Relaxed point defects in Cd2Se2ZnTe (P3m1)

Each is one defect in a periodic cell, named by the atoms that it adds and removes. Nearby atoms may have rearranged, and its site needn't be the most stable one. Unless it was free, the lattice is the bulk crystal's, which may come from another functional.

One interstitial Cd atom (Cd49Se48Te24Zn24, charge +2), relaxed in r2SCAN:
145
Lattice="6.4742 11.2136 -10.7098 6.4742 11.2136 10.7098 12.9483 -7.4757 -10.7098" pbc="T T T"
Se 19.407 3.717 -18.799
Cd 19.396 6.208 -17.908
Cd 17.258 2.506 -17.824
Se 17.259 2.481 -15.179
Se 15.104 6.209 -15.213
Se 19.391 6.223 -15.242
Zn 19.414 8.72 -14.56
Zn 15.09 1.224 -14.528
Zn 12.95 4.962 -14.546
Zn 17.243 4.966 -14.547
Zn 15.102 8.703 -14.542
Te 12.91 -2.479 -11.904
Te 15.122 1.25 -11.899
Te 12.949 4.976 -11.915
Te 17.272 5.016 -11.907
Te 10.792 8.698 -11.91
Te 15.104 8.714 -11.914
Te 19.408 8.721 -11.934
Te 21.551 12.43 -11.904
Cd 15.072 -3.728 -10.737
Cd 12.954 0.018 -10.724
Cd 15.109 3.749 -10.718
Cd 10.805 3.754 -10.693
Cd 8.65 7.458 -10.702
Cd 12.958 7.463 -10.716
Cd 17.256 7.501 -10.691
Cd 21.513 7.504 -10.692
Cd 10.783 11.189 -10.732
Cd 15.092 11.205 -10.731
Cd 19.392 11.201 -10.7
Cd 19.175 3.585 -10.557
Cd 23.736 11.5 -10.537
Se 10.776 -3.74 -8.092
Se 15.072 -3.726 -8.097
Se 12.933 0.002 -8.09
Se 17.267 0.01 -8.097
Se 10.795 3.734 -8.073
Se 15.108 3.735 -8.084
Se 8.641 7.456 -8.079
Se 12.958 7.46 -8.088
Se 17.262 7.477 -8.073
Se 10.785 11.175 -8.094
Se 15.111 11.205 -8.099
Se 19.419 11.204 -8.078
Se 17.283 14.937 -8.088
Se 21.585 14.935 -8.076
Se 8.628 -0.006 -7.994
Cd 10.785 13.704 -7.398
Cd 15.104 -1.225 -7.203
Cd 12.956 2.487 -7.16
Cd 10.807 6.225 -7.162
Cd 15.11 6.219 -7.159
Cd 8.609 9.951 -7.188
Cd 12.966 9.951 -7.202
Cd 17.262 9.967 -7.167
Cd 15.127 13.69 -7.201
Cd 19.434 13.694 -7.156
Cd 21.589 17.424 -7.159
Cd 10.811 -1.269 -7.134
Cd 8.638 2.517 -7.147
Cd 17.237 2.482 -7.131
Cd 6.507 6.209 -7.143
Cd 19.415 6.256 -7.146
Cd 21.546 9.948 -7.14
Se 10.781 13.696 -4.614
Se 6.469 -1.261 -4.497
Se 10.795 -1.258 -4.492
Se 15.09 -1.221 -4.533
Se 4.311 2.481 -4.503
Se 8.63 2.487 -4.497
Se 12.956 2.495 -4.503
Se 17.255 2.503 -4.484
Se 6.474 6.217 -4.49
Se 10.795 6.221 -4.512
Se 15.111 6.237 -4.504
Se 19.422 6.232 -4.495
Se 8.625 9.933 -4.526
Se 12.96 9.936 -4.538
Se 17.267 9.961 -4.51
Se 21.574 9.952 -4.49
Se 15.131 13.703 -4.537
Se 19.419 13.686 -4.502
Se 17.267 17.43 -4.51
Se 12.963 17.47 -4.527
Zn 10.799 8.693 -3.859
Zn 15.135 8.716 -3.855
Zn 8.482 12.369 -3.914
Zn 13.09 12.369 -3.936
Zn 17.281 12.434 -3.855
Zn 15.126 16.203 -3.856
Zn 10.791 16.382 -3.91
Zn 6.469 1.235 -3.827
Zn 10.796 1.244 -3.836
Zn 15.107 1.274 -3.837
Zn 4.31 4.969 -3.829
Zn 8.631 4.975 -3.828
Zn 12.96 4.988 -3.836
Zn 17.264 5.003 -3.828
Zn 6.463 8.702 -3.841
Zn 19.419 8.716 -3.823
Cd 10.791 13.708 -1.967
Te 2.155 1.242 -1.191
Te 6.462 1.238 -1.197
Te 10.78 1.231 -1.207
Te 4.309 4.962 -1.198
Te 8.651 4.973 -1.2
Te 12.948 4.969 -1.202
Te 17.257 4.953 -1.198
Te 6.513 8.693 -1.198
Te 10.803 8.687 -1.23
Te 15.074 8.707 -1.209
Te 8.484 12.358 -1.173
Te 13.103 12.362 -1.186
Te 17.26 12.488 -1.211
Te 15.127 16.193 -1.227
Te 10.792 16.374 -1.166
Te 12.967 19.905 -1.203
Cd 6.489 3.737 -0.028
Cd 10.8 3.713 -0.005
Cd 15.09 3.723 0.002
Cd 8.665 7.447 0.013
Cd 12.942 7.441 0.017
Cd 17.242 7.442 -0.019
Cd 4.326 7.451 -0.025
Cd 10.801 11.118 0.011
Cd 13.02 14.98 0.016
Cd 15.36 11.066 0.152
Se 6.501 3.749 2.612
Se 8.651 7.463 2.634
Se 12.953 7.458 2.636
Se 10.793 11.212 2.623
Se 8.64 14.939 2.628
Se 12.938 14.938 2.626
Se 6.476 11.208 2.72
Se 10.79 18.677 2.734
Cd 6.471 6.245 3.519
Cd 10.803 6.204 3.548
Cd 8.657 9.94 3.561
Cd 12.926 9.934 3.563
Cd 10.788 13.695 3.565
Se 8.628 9.967 6.215
Zn 10.785 8.711 6.882
Zn 6.462 8.76 6.861
Zn 8.623 12.461 6.886
Cd 6.482 11.201 10.694

One Se vacancy (Cd48Se47Te24Zn24, charge +2), relaxed in r2SCAN:
143
Lattice="6.4742 11.2136 -10.7098 6.4742 11.2136 10.7098 12.9483 -7.4757 -10.7098" pbc="T T T"
Cd 19.42 6.238 -18.561
Cd 17.189 2.475 -17.897
Se 17.154 2.353 -15.236
Se 14.928 6.208 -15.231
Zn 15.005 1.115 -14.541
Zn 12.783 4.952 -14.541
Zn 15.027 8.773 -14.492
Zn 16.481 4.534 -14.369
Zn 19.423 9.627 -14.368
Te 17.317 5.007 -11.98
Te 19.426 8.661 -11.98
Te 12.946 -2.502 -11.876
Te 15.095 1.269 -11.913
Te 12.969 4.966 -11.915
Te 10.777 8.711 -11.921
Te 15.062 8.748 -11.897
Te 21.553 12.46 -11.917
Cd 17.208 7.505 -10.753
Cd 10.803 11.208 -10.755
Cd 12.934 0.018 -10.744
Cd 17.233 0.003 -10.718
Cd 10.823 3.716 -10.717
Cd 15.17 3.774 -10.72
Cd 8.63 7.454 -10.719
Cd 12.917 7.453 -10.717
Cd 19.42 11.145 -10.725
Cd 23.717 11.244 -10.716
Cd 15.116 11.253 -10.717
Se 8.621 0.013 -8.08
Se 12.946 0.047 -8.109
Se 10.789 3.74 -8.089
Se 15.121 3.752 -8.095
Se 19.427 3.754 -8.127
Se 8.641 7.47 -8.09
Se 12.96 7.468 -8.091
Se 17.271 7.476 -8.13
Se 21.573 7.469 -8.128
Se 6.475 11.143 -8.052
Se 10.832 11.195 -8.117
Se 15.126 11.214 -8.091
Se 19.422 11.2 -8.099
Se 21.544 14.934 -8.11
Se 17.269 14.958 -8.089
Se 10.721 -3.694 -8.045
Cd 10.809 -1.162 -7.18
Cd 15.087 -1.159 -7.187
Cd 8.626 2.511 -7.187
Cd 12.955 2.534 -7.168
Cd 17.276 2.514 -7.184
Cd 6.48 6.231 -7.189
Cd 10.804 6.229 -7.18
Cd 15.123 6.24 -7.172
Cd 19.418 6.237 -7.184
Cd 8.712 9.955 -7.181
Cd 12.987 9.953 -7.172
Cd 17.272 9.956 -7.173
Cd 21.57 9.952 -7.182
Cd 10.847 13.654 -7.185
Cd 15.12 13.703 -7.182
Cd 19.395 13.684 -7.166
Se 6.458 -1.235 -4.521
Se 10.722 -1.07 -4.52
Se 15.174 -1.083 -4.526
Se 4.307 2.491 -4.517
Se 12.962 2.545 -4.514
Se 17.301 2.548 -4.52
Se 8.6 2.555 -4.527
Se 6.468 6.227 -4.528
Se 10.825 6.201 -4.519
Se 15.135 6.234 -4.515
Se 19.423 6.229 -4.521
Se 8.739 9.834 -4.523
Se 13.004 9.941 -4.519
Se 17.28 9.946 -4.515
Se 21.548 9.907 -4.518
Se 10.966 13.689 -4.524
Se 15.152 13.694 -4.521
Se 19.386 13.672 -4.511
Se 17.2 17.438 -4.525
Se 12.954 17.453 -4.529
Zn 15.142 8.71 -3.85
Zn 6.47 1.271 -3.832
Zn 10.736 1.416 -3.835
Zn 15.169 1.399 -3.836
Zn 4.307 4.962 -3.84
Zn 8.637 5.013 -3.824
Zn 12.982 4.999 -3.839
Zn 17.279 5.012 -3.817
Zn 6.459 8.635 -3.788
Zn 10.911 8.617 -3.83
Zn 19.406 8.694 -3.814
Zn 13.104 12.415 -3.826
Zn 17.27 12.427 -3.841
Zn 15.088 16.18 -3.826
Zn 10.865 16.256 -3.79
Zn 9.403 12.021 -3.663
Te 8.58 12.493 -1.27
Te 10.815 1.245 -1.208
Te 2.145 1.258 -1.172
Te 6.48 1.263 -1.21
Te 4.343 4.997 -1.213
Te 8.665 4.976 -1.201
Te 12.95 5.018 -1.208
Te 17.273 4.996 -1.171
Te 6.481 8.675 -1.192
Te 15.081 8.74 -1.214
Te 10.793 8.756 -1.203
Te 12.928 12.447 -1.199
Te 17.239 12.447 -1.21
Te 10.839 16.221 -1.193
Te 15.134 16.179 -1.202
Te 12.948 19.91 -1.21
Cd 10.828 3.727 -0.007
Cd 15.089 3.744 -0.035
Cd 2.201 3.769 -0.013
Cd 6.498 3.753 -0.012
Cd 8.674 7.459 -0.01
Cd 12.934 7.498 -0.002
Cd 17.212 7.507 -0.008
Cd 6.48 11.146 -0.038
Cd 15.087 11.219 0.002
Cd 10.73 11.255 -0.008
Cd 12.989 14.934 -0.01
Cd 8.697 14.986 -0.04
Cd 12.945 22.381 -0.016
Se 6.489 3.742 2.618
Se 4.326 7.494 2.62
Se 8.629 7.492 2.617
Se 12.935 7.486 2.628
Se 10.779 11.224 2.616
Se 12.935 14.955 2.617
Se 10.782 18.678 2.622
Se 2.223 3.782 2.659
Cd 6.482 6.234 3.52
Cd 10.778 6.233 3.524
Cd 15.046 6.178 3.527
Cd 8.625 9.98 3.534
Cd 12.938 9.979 3.525
Cd 10.78 13.712 3.533
Se 8.63 9.981 6.193
Zn 6.491 8.743 6.87
Zn 10.77 8.714 6.876
Zn 8.621 12.471 6.894

One Zn vacancy (Cd48Se48Te24Zn23, charge -2), relaxed in r2SCAN:
143
Lattice="6.4742 11.2136 -10.7098 6.4742 11.2136 10.7098 12.9483 -7.4757 -10.7098" pbc="T T T"
Cd 17.293 2.511 -17.815
Cd 19.39 6.251 -17.788
Se 17.285 2.502 -15.175
Se 15.015 6.271 -15.219
Se 19.216 6.351 -15.203
Se 21.582 9.946 -15.175
Zn 15.179 1.265 -14.549
Zn 12.925 5.009 -14.534
Zn 17.217 5.113 -14.542
Zn 15.062 8.749 -14.535
Zn 19.289 8.702 -14.538
Te 12.97 -2.507 -11.916
Te 15.085 1.226 -11.903
Te 17.267 4.947 -11.895
Te 12.935 4.973 -11.894
Te 10.787 8.736 -11.911
Te 15.106 8.718 -11.902
Te 19.452 8.734 -11.892
Te 21.587 12.48 -11.902
Cd 8.623 7.447 -10.764
Cd 17.296 7.453 -10.751
Cd 12.93 -0.022 -10.702
Cd 17.258 0.003 -10.697
Cd 10.77 3.711 -10.725
Cd 15.11 3.723 -10.71
Cd 12.941 7.472 -10.715
Cd 6.486 11.21 -10.669
Cd 10.781 11.22 -10.677
Cd 15.107 11.215 -10.715
Cd 19.433 11.217 -10.71
Cd 23.736 11.213 -10.698
Se 10.775 -3.73 -8.13
Se 8.625 -0.002 -8.09
Se 12.95 -0.026 -8.069
Se 17.25 -0.015 -8.064
Se 10.784 3.713 -8.09
Se 15.094 3.727 -8.073
Se 19.423 3.749 -8.147
Se 8.631 7.45 -8.134
Se 12.941 7.484 -8.08
Se 17.262 7.477 -8.099
Se 21.571 7.472 -8.143
Se 10.764 11.228 -8.052
Se 15.096 11.216 -8.081
Se 19.423 11.232 -8.074
Se 23.745 11.234 -8.065
Se 17.283 14.969 -8.09
Se 21.604 14.962 -8.069
Se 6.497 11.227 -8.044
Cd 10.777 -1.263 -7.165
Cd 8.607 2.493 -7.181
Cd 12.939 2.467 -7.153
Cd 17.282 2.494 -7.19
Cd 6.483 6.218 -7.187
Cd 10.778 6.22 -7.186
Cd 15.105 6.232 -7.175
Cd 19.43 6.226 -7.186
Cd 17.262 9.967 -7.174
Cd 21.587 9.957 -7.191
Cd 15.108 13.724 -7.189
Cd 19.439 13.728 -7.153
Cd 15.104 -1.278 -7.105
Cd 8.632 9.922 -7.084
Cd 12.923 9.984 -7.138
Cd 10.833 13.729 -7.084
Se 6.442 -1.226 -4.536
Se 10.711 -1.187 -4.508
Se 4.298 2.473 -4.524
Se 8.606 2.479 -4.516
Se 12.954 2.459 -4.497
Se 17.275 2.49 -4.525
Se 6.448 6.134 -4.527
Se 10.82 6.124 -4.531
Se 15.11 6.223 -4.516
Se 19.42 6.232 -4.522
Se 8.64 9.719 -4.5
Se 12.94 9.977 -4.495
Se 17.273 9.969 -4.516
Se 21.585 9.962 -4.526
Se 15.219 13.738 -4.534
Se 19.455 13.719 -4.496
Se 11.015 13.825 -4.502
Se 13.02 17.516 -4.528
Se 17.264 17.474 -4.516
Zn 8.627 4.953 -3.853
Zn 10.725 8.611 -3.858
Zn 15.055 8.756 -3.868
Zn 13.022 12.585 -3.857
Zn 15.132 16.222 -3.853
Zn 6.454 1.239 -3.832
Zn 15.128 1.177 -3.838
Zn 10.76 1.257 -3.827
Zn 12.962 4.942 -3.849
Zn 4.309 4.953 -3.848
Zn 17.261 4.974 -3.848
Zn 6.564 8.611 -3.837
Zn 19.43 8.733 -3.845
Zn 17.311 12.471 -3.849
Zn 10.932 16.179 -3.843
Te 8.622 12.47 -1.604
Te 2.155 1.248 -1.191
Te 6.463 1.243 -1.196
Te 10.79 1.26 -1.188
Te 4.298 4.986 -1.205
Te 8.655 5.018 -1.221
Te 12.969 4.998 -1.204
Te 17.288 4.969 -1.211
Te 6.436 8.747 -1.189
Te 15.106 8.72 -1.229
Te 10.812 8.759 -1.211
Te 12.929 12.426 -1.21
Te 17.256 12.433 -1.206
Te 10.748 16.215 -1.194
Te 15.086 16.165 -1.221
Te 12.94 19.948 -1.201
Cd 6.494 3.766 -0.058
Cd 8.633 7.536 -0.051
Cd 17.259 7.475 -0.05
Cd 6.664 11.323 -0.1
Cd 10.593 11.33 -0.109
Cd 8.631 14.738 -0.093
Cd 2.167 3.729 0.041
Cd 10.804 3.763 -0.014
Cd 15.12 3.758 0.007
Cd 12.939 7.499 -0.014
Cd 15.077 11.206 -0.012
Cd 12.895 14.925 -0.049
Se 6.496 3.754 2.573
Se 8.634 7.502 2.599
Se 12.946 7.484 2.619
Se 10.771 11.226 2.552
Se 12.927 14.939 2.599
Se 2.16 3.712 2.666
Cd 6.491 6.23 3.522
Cd 10.778 6.253 3.53
Cd 15.114 6.251 3.544
Cd 8.626 10 3.518
Cd 12.918 9.986 3.502
Cd 10.762 13.697 3.519
Se 8.64 9.997 6.185
Zn 6.501 8.746 6.865
Zn 10.788 8.748 6.874
Zn 8.627 12.467 6.877
